Relaxed point defects in Sc4ZrN4 (I4/m)

Each is one defect in a periodic cell, named by the atoms that it adds and removes. Nearby atoms may have rearranged, and its site needn't be the most stable one. Unless it was free, the lattice is the bulk crystal's, which may come from another functional.

One interstitial H atom (HN16Sc16Zr4), relaxed in r2SCAN with the lattice free:
37
Lattice="0 -7.2018 4.4832 7.2018 -7.2018 8.9665 0 14.4037 0" pbc="T T T"
Sc 0.797 -2.219 2.204
N 1.466 2.93 2.198
Sc 0.797 4.982 2.2
N 1.466 10.131 2.206
Sc 1.338 -4.354 4.443
N 0.717 -2.093 4.443
Sc 2.818 -1.29 4.443
Zr 0.009 0.039 4.443
N 2.142 0.742 4.443
Sc 1.354 2.852 4.443
N 0.712 5.108 4.443
Sc 2.822 5.896 4.443
Zr 0.009 7.241 4.443
N 2.141 7.949 4.443
Sc 2.268 -6.374 6.683
N 4.32 -5.705 6.681
Zr 3.61 -3.562 6.717
N 2.9 -1.418 6.681
Sc 4.952 -0.749 6.683
Sc 2.268 0.828 6.687
N 4.32 1.496 6.689
Zr 3.61 3.64 6.652
N 2.9 5.784 6.689
Sc 4.952 6.453 6.687
N 5.078 -7.871 8.927
Sc 4.398 -5.818 8.927
N 6.508 -5.03 8.927
Sc 5.866 -2.774 8.927
N 5.078 -0.664 8.927
Sc 4.402 1.368 8.927
N 6.503 2.171 8.927
H 3.61 3.64 8.927
Sc 5.882 4.432 8.927
N 5.754 -10.053 11.164
Sc 6.422 -4.904 11.17
N 5.754 -2.851 11.172
Sc 6.422 2.298 11.166
